Relaxed surfaces of NTi2 (P42/mnm)

Miller indices refer to the conventional cell with roughly a = 4.9 Å, c = 3.0 Å. A slab's termination, or an adsorbate's site, needn't be the most stable one. Unless it was free, the lattice is the bulk crystal's, which may come from another functional.

A (110) slab (6 N and 12 Ti atoms), relaxed in r2SCAN:
18
Lattice="3.0218 0 0 0 6.9799 0 0 0 24.5159" pbc="T T F"
Ti 0 0 7.488
N 0 3.49 8.71
N 1.511 0 8.779
Ti 1.511 2.109 8.764
Ti 1.511 4.871 8.764
Ti 0 0 10.186
Ti 0 3.49 10.853
N 0 0 12.258
Ti 1.511 1.419 12.258
N 1.511 3.49 12.258
Ti 1.511 5.561 12.258
Ti 0 3.49 13.663
Ti 0 0 14.33
N 1.511 0 15.737
Ti 1.511 2.109 15.752
N 0 3.49 15.805
Ti 1.511 4.871 15.752
Ti 0 0 17.028

A (110) slab with H added as an adsorbate (1 H, 12 N and 24 Ti atoms), relaxed in r2SCAN with the first 22 atoms held:
37
Lattice="6.0436 0 0 0 6.9799 0 0 0 24.5159" pbc="T T F"
Ti 0 0 6.238
Ti 3.022 0 6.238
N 1.511 0 7.529
N 4.533 0 7.529
Ti 1.511 2.109 7.514
Ti 4.533 2.109 7.514
N 0 3.49 7.46
N 3.022 3.49 7.46
Ti 1.511 4.871 7.514
Ti 4.533 4.871 7.514
Ti 0 0 8.936
Ti 3.022 0 8.936
Ti 0 3.49 9.603
Ti 3.022 3.49 9.603
N 0 0 11.008
N 3.022 0 11.008
Ti 1.511 1.419 11.008
Ti 4.533 1.419 11.008
N 1.511 3.49 11.008
N 4.533 3.49 11.008
Ti 1.511 5.561 11.008
Ti 4.533 5.561 11.008
Ti 0.004 3.49 12.417
Ti 3.018 3.49 12.417
Ti 3.034 0 13.09
Ti 6.032 0 13.09
N 1.512 -0.001 14.477
Ti 1.511 2.115 14.455
Ti 4.533 2.107 14.498
Ti 1.511 4.863 14.455
Ti 4.533 4.872 14.497
N 4.533 6.979 14.515
N 3.026 3.489 14.557
N 6.04 3.489 14.557
Ti 0.052 6.979 15.817
Ti 2.971 6.979 15.817
H 1.512 0.001 17.057

A (110) slab with H added as an adsorbate (1 H, 12 N and 24 Ti atoms), relaxed in r2SCAN with the first 22 atoms held:
37
Lattice="6.0436 0 0 0 6.9799 0 0 0 24.5159" pbc="T T F"
Ti 0 0 6.238
Ti 3.022 0 6.238
N 1.511 0 7.529
N 4.533 0 7.529
Ti 1.511 2.109 7.514
Ti 4.533 2.109 7.514
N 0 3.49 7.46
N 3.022 3.49 7.46
Ti 1.511 4.871 7.514
Ti 4.533 4.871 7.514
Ti 0 0 8.936
Ti 3.022 0 8.936
Ti 0 3.49 9.603
Ti 3.022 3.49 9.603
N 0 0 11.008
N 3.022 0 11.008
Ti 1.511 1.419 11.008
Ti 4.533 1.419 11.008
N 1.511 3.49 11.008
N 4.533 3.49 11.008
Ti 1.511 5.561 11.008
Ti 4.533 5.561 11.008
Ti 0.004 3.484 12.421
Ti 3.018 3.485 12.421
Ti 3.039 0.008 13.08
Ti 6.026 0.01 13.08
N 1.511 0.023 14.433
N 4.533 0.013 14.527
Ti 1.511 2.122 14.513
Ti 4.533 2.122 14.514
Ti 1.511 4.893 14.511
Ti 4.533 4.875 14.455
N 3.026 3.49 14.567
N 6.039 3.49 14.567
Ti 0.04 6.932 15.784
Ti 2.983 6.931 15.784
H 1.511 5.8 16.506

A (110) slab with CH3 added as an adsorbate (1 C, 3 H, 12 N and 24 Ti atoms), relaxed in r2SCAN with the first 22 atoms held:
40
Lattice="6.0436 0 0 0 6.9799 0 0 0 24.5159" pbc="T T F"
Ti 0 0 6.238
Ti 3.022 0 6.238
N 1.511 0 7.529
N 4.533 0 7.529
Ti 1.511 2.109 7.514
Ti 4.533 2.109 7.514
N 0 3.49 7.46
N 3.022 3.49 7.46
Ti 1.511 4.871 7.514
Ti 4.533 4.871 7.514
Ti 0 0 8.936
Ti 3.022 0 8.936
Ti 0 3.49 9.603
Ti 3.022 3.49 9.603
N 0 0 11.008
N 3.022 0 11.008
Ti 1.511 1.419 11.008
Ti 4.533 1.419 11.008
N 1.511 3.49 11.008
N 4.533 3.49 11.008
Ti 1.511 5.561 11.008
Ti 4.533 5.561 11.008
Ti 0.006 3.489 12.416
Ti 3.015 3.489 12.418
Ti 3.034 0.001 13.092
Ti 6.031 0.002 13.089
Ti 1.509 2.119 14.429
Ti 1.509 4.863 14.426
N 1.513 0.001 14.49
Ti 4.535 2.104 14.506
Ti 4.535 4.877 14.503
N 4.529 6.979 14.508
N 3.028 3.491 14.553
N 6.039 3.491 14.555
Ti 0.053 0.001 15.82
Ti 2.976 6.977 15.842
C 1.612 6.963 17.546
H 2.24 0.872 17.783
H 2.226 6.064 17.776
H 0.832 6.964 18.314

A (110) slab (12 N and 24 Ti atoms), relaxed in r2SCAN with the first 22 atoms held:
36
Lattice="6.0436 0 0 0 6.9799 0 0 0 24.5159" pbc="T T F"
Ti 0 0 6.238
Ti 3.022 0 6.238
N 1.511 0 7.529
N 4.533 0 7.529
Ti 1.511 2.109 7.514
Ti 4.533 2.109 7.514
N 0 3.49 7.46
N 3.022 3.49 7.46
Ti 1.511 4.871 7.514
Ti 4.533 4.871 7.514
Ti 0 0 8.936
Ti 3.022 0 8.936
Ti 0 3.49 9.603
Ti 3.022 3.49 9.603
N 0 0 11.008
N 3.022 0 11.008
Ti 1.511 1.419 11.008
Ti 4.533 1.419 11.008
N 1.511 3.49 11.008
N 4.533 3.49 11.008
Ti 1.511 5.561 11.008
Ti 4.533 5.561 11.008
Ti 0 3.49 12.415
Ti 3.022 3.49 12.415
Ti 0 0 13.082
Ti 3.022 0 13.082
N 1.511 0 14.488
N 4.532 0 14.487
Ti 1.511 2.109 14.502
Ti 4.533 2.109 14.502
Ti 1.511 4.87 14.502
Ti 4.533 4.87 14.502
N 0 3.49 14.557
N 3.022 3.49 14.556
Ti 3.023 0 15.78
Ti 6.043 0 15.779
